Relaxed structures from a DFT study of the etch step *Pt + *OH + HF(g) → *Pt-F + H2O(g) (HF turning OH into H2O; once the site has reacted with 1 HF) on Pt(111), with a quarter layer of O in fcc hollows (2×2)

They can include metastable forms and reference structures, such as a clean host or a free molecule. Learned potentials proposed many of the starting structures, and made any amorphous part.

A slab (FHO4Pt64), relaxed in r2SCAN+rVV10 with the first 32 atoms held:
70
Lattice="11.1024 0 0 -5.5512 9.615 0 0 0 22.5" pbc="T T F"
Pt 0 1.603 6
Pt 2.776 1.603 6
Pt 5.551 1.603 6
Pt 8.327 1.603 6
Pt -1.388 4.006 6
Pt 1.388 4.006 6
Pt 4.163 4.006 6
Pt 6.939 4.006 6
Pt -2.776 6.41 6
Pt 0 6.41 6
Pt 2.776 6.41 6
Pt 5.551 6.41 6
Pt -4.163 8.814 6
Pt -1.388 8.814 6
Pt 1.388 8.814 6
Pt 4.163 8.814 6
Pt 1.388 0.801 8.266
Pt 4.163 0.801 8.266
Pt 6.939 0.801 8.266
Pt 9.715 0.801 8.266
Pt 0 3.205 8.266
Pt 2.776 3.205 8.266
Pt 5.551 3.205 8.266
Pt 8.327 3.205 8.266
Pt -1.388 5.609 8.266
Pt 1.388 5.609 8.266
Pt 4.163 5.609 8.266
Pt 6.939 5.609 8.266
Pt -2.776 8.012 8.266
Pt 0 8.012 8.266
Pt 2.776 8.012 8.266
Pt 5.551 8.012 8.266
Pt 2.789 -0.001 10.495
Pt 5.561 0.022 10.514
Pt 8.318 0.021 10.513
Pt 11.089 -0.001 10.494
Pt -1.385 2.41 10.497
Pt 1.388 2.363 10.548
Pt 4.161 2.41 10.498
Pt -2.78 4.824 10.502
Pt -0.003 4.829 10.482
Pt 2.779 4.83 10.482
Pt 5.556 4.824 10.503
Pt -4.164 7.216 10.507
Pt 1.388 7.233 10.508
Pt 6.939 2.435 10.615
Pt -1.377 7.216 10.653
Pt 4.153 7.217 10.653
Pt 1.388 4.03 12.707
Pt -1.363 4.054 12.744
Pt 4.139 4.054 12.743
Pt -4.163 8.853 12.736
Pt -1.414 8.804 12.841
Pt 4.189 8.805 12.842
Pt 1.387 8.924 12.761
Pt 0.066 1.69 12.853
Pt 2.709 1.69 12.854
Pt 5.589 1.712 12.864
Pt 8.292 1.71 12.865
Pt 6.94 4.007 12.867
Pt -2.719 6.467 12.866
Pt -0.001 6.465 12.878
Pt 2.777 6.466 12.878
Pt 5.495 6.467 12.866
O 4.156 0.851 13.979
O 9.725 0.852 13.984
O 6.939 5.659 14.019
O 1.389 6.315 14.423
H 1.389 7.246 14.806
F 1.392 8.808 14.786

A slab (FHO4Pt64), relaxed in r2SCAN+rVV10 with the first 32 atoms held:
70
Lattice="11.1024 0 0 -5.5512 9.615 0 0 0 22.5" pbc="T T F"
Pt 0 1.603 6
Pt 2.776 1.603 6
Pt 5.551 1.603 6
Pt 8.327 1.603 6
Pt -1.388 4.006 6
Pt 1.388 4.006 6
Pt 4.163 4.006 6
Pt 6.939 4.006 6
Pt -2.776 6.41 6
Pt 0 6.41 6
Pt 2.776 6.41 6
Pt 5.551 6.41 6
Pt -4.163 8.814 6
Pt -1.388 8.814 6
Pt 1.388 8.814 6
Pt 4.163 8.814 6
Pt 1.388 0.801 8.266
Pt 4.163 0.801 8.266
Pt 6.939 0.801 8.266
Pt 9.715 0.801 8.266
Pt 0 3.205 8.266
Pt 2.776 3.205 8.266
Pt 5.551 3.205 8.266
Pt 8.327 3.205 8.266
Pt -1.388 5.609 8.266
Pt 1.388 5.609 8.266
Pt 4.163 5.609 8.266
Pt 6.939 5.609 8.266
Pt -2.776 8.012 8.266
Pt 0 8.012 8.266
Pt 2.776 8.012 8.266
Pt 5.551 8.012 8.266
Pt 5.541 0.028 10.49
Pt 8.337 0.027 10.489
Pt -1.389 2.413 10.496
Pt 4.165 2.413 10.496
Pt -2.78 4.824 10.497
Pt 0.011 4.825 10.515
Pt 2.765 4.824 10.515
Pt 5.556 4.824 10.497
Pt 1.388 7.228 10.495
Pt 6.939 7.205 10.506
Pt -2.77 9.606 10.487
Pt 5.545 9.606 10.488
Pt 1.388 2.387 10.582
Pt 6.939 2.428 10.617
Pt -1.371 7.212 10.652
Pt 4.146 7.213 10.652
Pt -1.37 4.054 12.727
Pt 4.147 4.053 12.728
Pt -4.164 8.82 12.735
Pt 1.388 8.912 12.694
Pt 0.047 1.634 12.807
Pt 2.73 1.632 12.807
Pt 1.389 3.985 12.8
Pt 5.599 1.692 12.871
Pt 8.282 1.689 12.871
Pt 6.941 3.997 12.865
Pt -2.71 6.464 12.87
Pt 0.001 6.51 12.892
Pt 2.774 6.508 12.893
Pt 5.486 6.465 12.87
Pt -1.399 8.802 12.854
Pt 4.174 8.803 12.855
O 4.164 0.848 13.998
O 9.717 0.847 14
O 6.938 5.653 14.009
O 1.387 6.481 14.429
F 1.389 4.047 14.828
H 1.386 5.545 14.806

A slab (FHO4Pt64), relaxed in r2SCAN+rVV10 with the first 32 atoms held:
70
Lattice="11.1024 0 0 -5.5512 9.615 0 0 0 22.5" pbc="T T F"
Pt 0 1.603 6
Pt 2.776 1.603 6
Pt 5.551 1.603 6
Pt 8.327 1.603 6
Pt -1.388 4.006 6
Pt 1.388 4.006 6
Pt 4.163 4.006 6
Pt 6.939 4.006 6
Pt -2.776 6.41 6
Pt 0 6.41 6
Pt 2.776 6.41 6
Pt 5.551 6.41 6
Pt -4.163 8.814 6
Pt -1.388 8.814 6
Pt 1.388 8.814 6
Pt 4.163 8.814 6
Pt 1.388 0.801 8.266
Pt 4.163 0.801 8.266
Pt 6.939 0.801 8.266
Pt 9.715 0.801 8.266
Pt 0 3.205 8.266
Pt 2.776 3.205 8.266
Pt 5.551 3.205 8.266
Pt 8.327 3.205 8.266
Pt -1.388 5.609 8.266
Pt 1.388 5.609 8.266
Pt 4.163 5.609 8.266
Pt 6.939 5.609 8.266
Pt -2.776 8.012 8.266
Pt 0 8.012 8.266
Pt 2.776 8.012 8.266
Pt 5.551 8.012 8.266
Pt 4.164 2.398 10.5
Pt 9.712 2.404 10.517
Pt -2.767 4.799 10.519
Pt -0.004 4.791 10.533
Pt 2.755 4.797 10.511
Pt 5.554 4.806 10.494
Pt 1.39 7.204 10.477
Pt 6.939 7.194 10.503
Pt -2.773 9.611 10.502
Pt -0.003 9.613 10.504
Pt 2.783 9.612 10.499
Pt 5.55 9.612 10.497
Pt 1.391 2.384 10.625
Pt 6.934 2.397 10.604
Pt -1.417 7.227 10.574
Pt 4.194 7.221 10.572
Pt 4.155 4.012 12.74
Pt -4.16 8.789 12.739
Pt 1.389 8.777 12.75
Pt 0.058 1.598 12.817
Pt 2.731 1.615 12.827
Pt 8.265 1.605 12.849
Pt 6.923 3.936 12.848
Pt -1.376 4.014 12.795
Pt 0.047 6.409 12.776
Pt 2.748 6.392 12.786
Pt 5.599 1.617 12.861
Pt 1.409 4.026 12.904
Pt -2.703 6.446 12.851
Pt 5.474 6.433 12.855
Pt -1.371 8.723 12.861
Pt 4.15 8.714 12.859
O 4.161 0.787 13.989
O 9.714 0.784 13.969
O 6.94 5.602 13.964
F -1.366 3.974 14.781
O 1.359 4.179 14.844
H 0.409 4.109 15.077

A slab (FHO4Pt64), relaxed in r2SCAN+rVV10 with the first 32 atoms held:
70
Lattice="11.1024 0 0 -5.5512 9.615 0 0 0 25" pbc="T T F"
Pt 0 1.603 6
Pt 2.776 1.603 6
Pt 5.551 1.603 6
Pt 8.327 1.603 6
Pt -1.388 4.006 6
Pt 1.388 4.006 6
Pt 4.163 4.006 6
Pt 6.939 4.006 6
Pt -2.776 6.41 6
Pt 0 6.41 6
Pt 2.776 6.41 6
Pt 5.551 6.41 6
Pt -4.163 8.814 6
Pt -1.388 8.814 6
Pt 1.388 8.814 6
Pt 4.163 8.814 6
Pt 1.388 0.801 8.266
Pt 4.163 0.801 8.266
Pt 6.939 0.801 8.266
Pt 9.715 0.801 8.266
Pt 0 3.205 8.266
Pt 2.776 3.205 8.266
Pt 5.551 3.205 8.266
Pt 8.327 3.205 8.266
Pt -1.388 5.609 8.266
Pt 1.388 5.609 8.266
Pt 4.163 5.609 8.266
Pt 6.939 5.609 8.266
Pt -2.776 8.012 8.266
Pt 0 8.012 8.266
Pt 2.776 8.012 8.266
Pt 5.551 8.012 8.266
Pt 2.789 -0.001 10.494
Pt 5.561 0.021 10.513
Pt 8.318 0.021 10.513
Pt 11.089 -0.001 10.494
Pt -1.385 2.41 10.497
Pt 1.388 2.363 10.548
Pt 4.161 2.41 10.498
Pt -2.78 4.824 10.502
Pt -0.003 4.829 10.482
Pt 2.778 4.829 10.482
Pt 5.556 4.824 10.502
Pt -4.163 7.216 10.508
Pt 1.388 7.233 10.508
Pt 6.939 2.434 10.614
Pt -1.376 7.216 10.652
Pt 4.152 7.217 10.652
Pt 1.387 4.03 12.709
Pt -1.363 4.053 12.743
Pt 4.138 4.054 12.743
Pt -4.164 8.852 12.736
Pt -1.414 8.804 12.842
Pt 4.188 8.805 12.841
Pt 1.387 8.923 12.76
Pt 0.067 1.69 12.853
Pt 2.708 1.69 12.854
Pt 5.587 1.711 12.863
Pt 8.291 1.71 12.863
Pt 6.939 4.005 12.867
Pt -2.717 6.467 12.866
Pt 0.001 6.465 12.877
Pt 2.775 6.465 12.877
Pt 5.492 6.468 12.865
O 4.155 0.851 13.98
O 9.724 0.852 13.981
O 6.938 5.659 14.014
O 1.387 6.315 14.424
H 1.387 7.247 14.806
F 1.388 8.808 14.785

A slab (F2H2O4Pt64), relaxed in r2SCAN+rVV10 with the first 32 atoms held:
72
Lattice="11.1024 0 0 -5.5512 9.615 0 0 0 25" pbc="T T F"
Pt 0 1.603 6
Pt 2.776 1.603 6
Pt 5.551 1.603 6
Pt 8.327 1.603 6
Pt -1.388 4.006 6
Pt 1.388 4.006 6
Pt 4.163 4.006 6
Pt 6.939 4.006 6
Pt -2.776 6.41 6
Pt 0 6.41 6
Pt 2.776 6.41 6
Pt 5.551 6.41 6
Pt -4.163 8.814 6
Pt -1.388 8.814 6
Pt 1.388 8.814 6
Pt 4.163 8.814 6
Pt 1.388 0.801 8.266
Pt 4.163 0.801 8.266
Pt 6.939 0.801 8.266
Pt 9.715 0.801 8.266
Pt 0 3.205 8.266
Pt 2.776 3.205 8.266
Pt 5.551 3.205 8.266
Pt 8.327 3.205 8.266
Pt -1.388 5.609 8.266
Pt 1.388 5.609 8.266
Pt 4.163 5.609 8.266
Pt 6.939 5.609 8.266
Pt -2.776 8.012 8.266
Pt 0 8.012 8.266
Pt 2.776 8.012 8.266
Pt 5.551 8.012 8.266
Pt 2.772 0.001 10.496
Pt 11.087 0.007 10.503
Pt 4.156 2.395 10.498
Pt 9.714 2.403 10.494
Pt -0.001 4.832 10.52
Pt 2.766 4.805 10.478
Pt 5.549 4.807 10.502
Pt 8.319 4.81 10.507
Pt 1.372 7.219 10.528
Pt 6.934 7.207 10.505
Pt 0.004 9.614 10.515
Pt 2.766 9.608 10.517
Pt 1.379 2.371 10.573
Pt 6.937 2.405 10.599
Pt -1.413 7.217 10.612
Pt 4.189 7.228 10.568
Pt -1.377 4.003 12.748
Pt -4.19 8.82 12.743
Pt 5.586 1.644 12.847
Pt 8.274 1.642 12.845
Pt 1.388 4.029 12.795
Pt 4.128 4.011 12.751
Pt -2.755 6.435 12.836
Pt 2.752 6.361 12.774
Pt -1.423 8.763 12.801
Pt 1.39 8.791 12.789
Pt 0.059 1.653 12.859
Pt 2.693 1.659 12.861
Pt 6.922 3.936 12.858
Pt 0.024 6.363 12.891
Pt 5.449 6.431 12.856
Pt 4.159 8.723 12.851
O 4.147 0.803 13.962
O 9.709 0.795 13.96
O 6.895 5.592 13.966
F 1.393 8.781 14.781
O 0.087 6.457 14.884
H 0.639 7.249 15.071
H -1.26 6.831 15.265
F -2.211 7.109 15.367

A slab (F2H2O4Pt64), relaxed in r2SCAN+rVV10 with the first 32 atoms held:
72
Lattice="11.1024 0 0 -5.5512 9.615 0 0 0 25" pbc="T T F"
Pt 0 1.603 6
Pt 2.776 1.603 6
Pt 5.551 1.603 6
Pt 8.327 1.603 6
Pt -1.388 4.006 6
Pt 1.388 4.006 6
Pt 4.163 4.006 6
Pt 6.939 4.006 6
Pt -2.776 6.41 6
Pt 0 6.41 6
Pt 2.776 6.41 6
Pt 5.551 6.41 6
Pt -4.163 8.814 6
Pt -1.388 8.814 6
Pt 1.388 8.814 6
Pt 4.163 8.814 6
Pt 1.388 0.801 8.266
Pt 4.163 0.801 8.266
Pt 6.939 0.801 8.266
Pt 9.715 0.801 8.266
Pt 0 3.205 8.266
Pt 2.776 3.205 8.266
Pt 5.551 3.205 8.266
Pt 8.327 3.205 8.266
Pt -1.388 5.609 8.266
Pt 1.388 5.609 8.266
Pt 4.163 5.609 8.266
Pt 6.939 5.609 8.266
Pt -2.776 8.012 8.266
Pt 0 8.012 8.266
Pt 2.776 8.012 8.266
Pt 5.551 8.012 8.266
Pt 2.787 -0.001 10.49
Pt 5.559 0.024 10.51
Pt 8.319 0.025 10.51
Pt 11.091 0 10.49
Pt -1.386 2.412 10.496
Pt 4.161 2.412 10.495
Pt -2.779 4.826 10.5
Pt 0.004 4.828 10.485
Pt 2.772 4.828 10.485
Pt 5.554 4.826 10.5
Pt -4.163 7.216 10.506
Pt 1.388 7.238 10.504
Pt 1.388 2.371 10.555
Pt 6.939 2.439 10.616
Pt -1.379 7.216 10.652
Pt 4.155 7.216 10.652
Pt 1.388 4.027 12.73
Pt -1.366 4.056 12.74
Pt 4.142 4.056 12.74
Pt -4.164 8.848 12.737
Pt 0.062 1.677 12.84
Pt 2.714 1.677 12.839
Pt -1.412 8.808 12.841
Pt 4.187 8.808 12.841
Pt 1.388 8.942 12.757
Pt 5.587 1.72 12.866
Pt 8.291 1.72 12.866
Pt 6.939 4.013 12.868
Pt -2.721 6.47 12.868
Pt -0.002 6.48 12.863
Pt 2.777 6.48 12.862
Pt 5.497 6.47 12.867
O 4.157 0.855 13.981
O 9.721 0.855 13.981
O 6.939 5.664 14.021
O 1.388 6.396 14.472
H 1.388 7.342 14.838
F 1.388 8.841 14.793
F 1.385 4.076 15.245
H 1.386 5.044 15.154

A slab (F2O3Pt64), relaxed in r2SCAN+rVV10 with the first 32 atoms held:
69
Lattice="11.1024 0 0 -5.5512 9.615 0 0 0 25" pbc="T T F"
Pt 0 1.603 6
Pt 2.776 1.603 6
Pt 5.551 1.603 6
Pt 8.327 1.603 6
Pt -1.388 4.006 6
Pt 1.388 4.006 6
Pt 4.163 4.006 6
Pt 6.939 4.006 6
Pt -2.776 6.41 6
Pt 0 6.41 6
Pt 2.776 6.41 6
Pt 5.551 6.41 6
Pt -4.163 8.814 6
Pt -1.388 8.814 6
Pt 1.388 8.814 6
Pt 4.163 8.814 6
Pt 1.388 0.801 8.266
Pt 4.163 0.801 8.266
Pt 6.939 0.801 8.266
Pt 9.715 0.801 8.266
Pt 0 3.205 8.266
Pt 2.776 3.205 8.266
Pt 5.551 3.205 8.266
Pt 8.327 3.205 8.266
Pt -1.388 5.609 8.266
Pt 1.388 5.609 8.266
Pt 4.163 5.609 8.266
Pt 6.939 5.609 8.266
Pt -2.776 8.012 8.266
Pt 0 8.012 8.266
Pt 2.776 8.012 8.266
Pt 5.551 8.012 8.266
Pt 2.776 0.001 10.5
Pt 5.553 0.004 10.518
Pt 11.092 0.004 10.505
Pt -1.385 2.398 10.493
Pt 4.158 2.401 10.5
Pt 0.002 4.825 10.502
Pt 2.768 4.812 10.48
Pt 5.552 4.811 10.504
Pt 8.323 4.807 10.499
Pt 6.936 7.209 10.5
Pt 2.771 9.61 10.514
Pt 1.386 2.369 10.569
Pt 6.936 2.409 10.598
Pt -1.408 7.222 10.615
Pt 1.368 7.228 10.556
Pt 4.19 7.227 10.573
Pt -1.374 4.004 12.737
Pt -4.18 8.817 12.74
Pt 8.276 1.649 12.839
Pt 5.589 1.651 12.844
Pt 1.396 4.029 12.787
Pt 4.136 4.019 12.754
Pt -2.736 6.441 12.818
Pt 2.759 6.362 12.789
Pt 4.162 8.727 12.848
Pt -1.409 8.757 12.824
Pt 1.393 8.781 12.802
Pt 0.069 1.654 12.856
Pt 2.702 1.657 12.861
Pt 6.932 3.952 12.858
Pt 0.026 6.363 12.876
Pt 5.469 6.437 12.862
O 4.156 0.805 13.966
O 9.712 0.801 13.952
O 6.936 5.614 13.981
F 1.417 8.98 14.736
F 0.016 6.23 14.811

A slab (F2O3Pt64), relaxed in r2SCAN+rVV10 with the first 32 atoms held:
69
Lattice="11.1024 0 0 -5.5512 9.615 0 0 0 25" pbc="T T F"
Pt 0 1.602 6
Pt 2.776 1.602 6
Pt 5.551 1.602 6
Pt 8.327 1.602 6
Pt -1.388 4.006 6
Pt 1.388 4.006 6
Pt 4.163 4.006 6
Pt 6.939 4.006 6
Pt -2.776 6.41 6
Pt 0 6.41 6
Pt 2.776 6.41 6
Pt 5.551 6.41 6
Pt -4.163 8.814 6
Pt -1.388 8.814 6
Pt 1.388 8.814 6
Pt 4.163 8.814 6
Pt 1.388 0.801 8.266
Pt 4.163 0.801 8.266
Pt 6.939 0.801 8.266
Pt 9.715 0.801 8.266
Pt 0 3.205 8.266
Pt 2.776 3.205 8.266
Pt 5.551 3.205 8.266
Pt 8.327 3.205 8.266
Pt -1.388 5.609 8.266
Pt 1.388 5.609 8.266
Pt 4.163 5.609 8.266
Pt 6.939 5.609 8.266
Pt -2.776 8.012 8.266
Pt 0 8.012 8.266
Pt 2.776 8.012 8.266
Pt 5.551 8.012 8.266
Pt 2.78 0.002 10.501
Pt 11.096 0.003 10.504
Pt 4.16 2.406 10.516
Pt 9.715 2.4 10.499
Pt 0.003 4.809 10.475
Pt 2.783 4.795 10.508
Pt 5.544 4.803 10.52
Pt 8.324 4.809 10.5
Pt 1.381 7.224 10.509
Pt 6.938 7.204 10.504
Pt 0 9.611 10.516
Pt 2.768 9.611 10.52
Pt 1.383 2.367 10.579
Pt 6.941 2.405 10.598
Pt -1.421 7.225 10.58
Pt 4.192 7.227 10.577
Pt -4.169 8.81 12.744
Pt 2.697 1.638 12.846
Pt 5.599 1.629 12.835
Pt 8.282 1.642 12.844
Pt 6.951 3.947 12.844
Pt -1.366 4.018 12.758
Pt 1.356 4.044 12.793
Pt 4.122 4.023 12.804
Pt 0.017 6.363 12.793
Pt 2.723 6.379 12.773
Pt 5.48 6.447 12.845
Pt -1.396 8.727 12.846
Pt 4.16 8.733 12.844
Pt 1.382 8.769 12.804
Pt 0.059 1.649 12.855
Pt -2.706 6.437 12.856
O 4.157 0.797 13.951
O 9.712 0.796 13.967
O 6.934 5.607 13.967
F 4.182 3.992 14.753
F 1.386 8.828 14.753

A slab (F2O3Pt64), relaxed in r2SCAN+rVV10 with the first 32 atoms held:
69
Lattice="11.1024 0 0 -5.5512 9.615 0 0 0 25" pbc="T T F"
Pt 0 1.6 6
Pt 2.78 1.6 6
Pt 5.55 1.6 6
Pt 8.33 1.6 6
Pt -1.39 4.01 6
Pt 1.39 4.01 6
Pt 4.16 4.01 6
Pt 6.94 4.01 6
Pt -2.78 6.41 6
Pt 0 6.41 6
Pt 2.78 6.41 6
Pt 5.55 6.41 6
Pt -4.16 8.81 6
Pt -1.39 8.81 6
Pt 1.39 8.81 6
Pt 4.16 8.81 6
Pt 1.39 0.8 8.27
Pt 4.16 0.8 8.27
Pt 6.94 0.8 8.27
Pt 9.71 0.8 8.27
Pt 0 3.2 8.27
Pt 2.78 3.2 8.27
Pt 5.55 3.2 8.27
Pt 8.33 3.2 8.27
Pt -1.39 5.61 8.27
Pt 1.39 5.61 8.27
Pt 4.16 5.61 8.27
Pt 6.94 5.61 8.27
Pt -2.78 8.01 8.27
Pt 0 8.01 8.27
Pt 2.78 8.01 8.27
Pt 5.55 8.01 8.27
Pt 2.786 0.004 10.513
Pt 5.55 -0.001 10.502
Pt 8.332 0.005 10.502
Pt -1.384 2.406 10.527
Pt 4.164 2.399 10.505
Pt -2.77 4.805 10.525
Pt -0.01 4.8 10.515
Pt 2.779 4.822 10.506
Pt 5.559 4.806 10.498
Pt 1.406 7.204 10.507
Pt 6.938 7.207 10.502
Pt 5.548 9.614 10.5
Pt 1.393 2.367 10.575
Pt 6.939 2.401 10.607
Pt -1.416 7.231 10.573
Pt 4.179 7.218 10.623
Pt 4.153 4.008 12.747
Pt -4.144 8.824 12.744
Pt 1.386 8.802 12.747
Pt -1.35 4.027 12.805
Pt 1.41 4.042 12.779
Pt 0.043 6.409 12.778
Pt 5.511 6.445 12.827
Pt 4.176 8.758 12.828
Pt 0.081 1.648 12.854
Pt 5.607 1.633 12.858
Pt 8.275 1.623 12.856
Pt 2.716 1.655 12.866
Pt 6.931 3.949 12.854
Pt 2.753 6.396 12.884
Pt -2.695 6.455 12.854
Pt -1.37 8.734 12.863
O 4.167 0.801 13.979
O 9.727 0.803 13.97
O 6.948 5.615 13.97
F -1.411 3.992 14.755
F 2.659 6.336 14.827

A slab (F2O3Pt64), relaxed in r2SCAN+rVV10 with the first 32 atoms held:
69
Lattice="11.1024 0 0 -5.5512 9.615 0 0 0 25" pbc="T T F"
Pt 0 1.6 6
Pt 2.78 1.6 6
Pt 5.55 1.6 6
Pt 8.33 1.6 6
Pt -1.39 4.01 6
Pt 1.39 4.01 6
Pt 4.16 4.01 6
Pt 6.94 4.01 6
Pt -2.78 6.41 6
Pt 0 6.41 6
Pt 2.78 6.41 6
Pt 5.55 6.41 6
Pt -4.16 8.81 6
Pt -1.39 8.81 6
Pt 1.39 8.81 6
Pt 4.16 8.81 6
Pt 1.39 0.8 8.27
Pt 4.16 0.8 8.27
Pt 6.94 0.8 8.27
Pt 9.71 0.8 8.27
Pt 0 3.2 8.27
Pt 2.78 3.2 8.27
Pt 5.55 3.2 8.27
Pt 8.33 3.2 8.27
Pt -1.39 5.61 8.27
Pt 1.39 5.61 8.27
Pt 4.16 5.61 8.27
Pt 6.94 5.61 8.27
Pt -2.78 8.01 8.27
Pt 0 8.01 8.27
Pt 2.78 8.01 8.27
Pt 5.55 8.01 8.27
Pt 5.553 0 10.521
Pt 11.091 0.002 10.508
Pt 4.159 2.396 10.504
Pt 9.717 2.394 10.497
Pt 0.003 4.817 10.501
Pt 2.769 4.808 10.483
Pt 5.551 4.808 10.505
Pt 8.322 4.804 10.502
Pt 6.935 7.206 10.505
Pt -2.775 9.614 10.505
Pt 2.769 9.607 10.519
Pt 1.386 2.364 10.575
Pt 6.936 2.407 10.604
Pt -1.408 7.218 10.62
Pt 1.367 7.223 10.559
Pt 4.19 7.224 10.579
Pt -1.374 4.001 12.736
Pt -4.18 8.815 12.744
Pt 5.589 1.647 12.849
Pt 8.279 1.645 12.843
Pt 1.397 4.025 12.787
Pt 4.138 4.017 12.756
Pt -2.736 6.438 12.823
Pt 2.76 6.359 12.792
Pt -1.408 8.755 12.829
Pt 1.392 8.78 12.803
Pt 0.067 1.65 12.862
Pt 2.704 1.655 12.864
Pt 6.933 3.95 12.861
Pt 0.027 6.361 12.88
Pt 5.469 6.434 12.866
Pt 4.163 8.726 12.854
O 4.156 0.803 13.973
O 9.712 0.798 13.962
O 6.935 5.609 13.987
F 1.414 8.954 14.74
F 0.021 6.183 14.812

A slab (F2O3Pt64), relaxed in r2SCAN+rVV10 with the first 32 atoms held:
69
Lattice="11.1024 0 0 -5.5512 9.615 0 0 0 25" pbc="T T F"
Pt 0 1.603 6
Pt 2.776 1.603 6
Pt 5.551 1.603 6
Pt 8.327 1.603 6
Pt -1.388 4.006 6
Pt 1.388 4.006 6
Pt 4.163 4.006 6
Pt 6.939 4.006 6
Pt -2.776 6.41 6
Pt 0 6.41 6
Pt 2.776 6.41 6
Pt 5.551 6.41 6
Pt -4.163 8.814 6
Pt -1.388 8.814 6
Pt 1.388 8.814 6
Pt 4.163 8.814 6
Pt 1.388 0.801 8.266
Pt 4.163 0.801 8.266
Pt 6.939 0.801 8.266
Pt 9.715 0.801 8.266
Pt 0 3.205 8.266
Pt 2.776 3.205 8.266
Pt 5.551 3.205 8.266
Pt 8.327 3.205 8.266
Pt -1.388 5.609 8.266
Pt 1.388 5.609 8.266
Pt 4.163 5.609 8.266
Pt 6.939 5.609 8.266
Pt -2.776 8.012 8.266
Pt 0 8.012 8.266
Pt 2.776 8.012 8.266
Pt 5.551 8.012 8.266
Pt -0.002 0.002 10.497
Pt 2.778 0.002 10.497
Pt 4.167 2.396 10.496
Pt 9.712 2.396 10.496
Pt 0.013 4.796 10.502
Pt 2.763 4.796 10.502
Pt 5.554 4.808 10.499
Pt 8.325 4.808 10.499
Pt 1.388 7.222 10.512
Pt 6.939 7.2 10.508
Pt 0.004 9.61 10.521
Pt 2.773 9.61 10.521
Pt 1.388 2.386 10.619
Pt 6.939 2.404 10.603
Pt -1.421 7.225 10.571
Pt 4.197 7.225 10.571
Pt -1.379 4.013 12.741
Pt 4.157 4.013 12.742
Pt -4.163 8.791 12.74
Pt 0.054 1.619 12.823
Pt 2.723 1.619 12.823
Pt 0.022 6.373 12.774
Pt 2.756 6.373 12.774
Pt 1.389 8.771 12.801
Pt 5.596 1.637 12.851
Pt 8.283 1.637 12.851
Pt 6.94 3.943 12.855
Pt 1.389 4.033 12.88
Pt -2.699 6.434 12.859
Pt 5.477 6.434 12.859
Pt -1.387 8.722 12.851
Pt 4.165 8.722 12.851
O 4.162 0.79 13.967
O 9.718 0.79 13.967
O 6.94 5.606 13.977
F 1.388 4.153 14.822
F 1.388 8.828 14.751
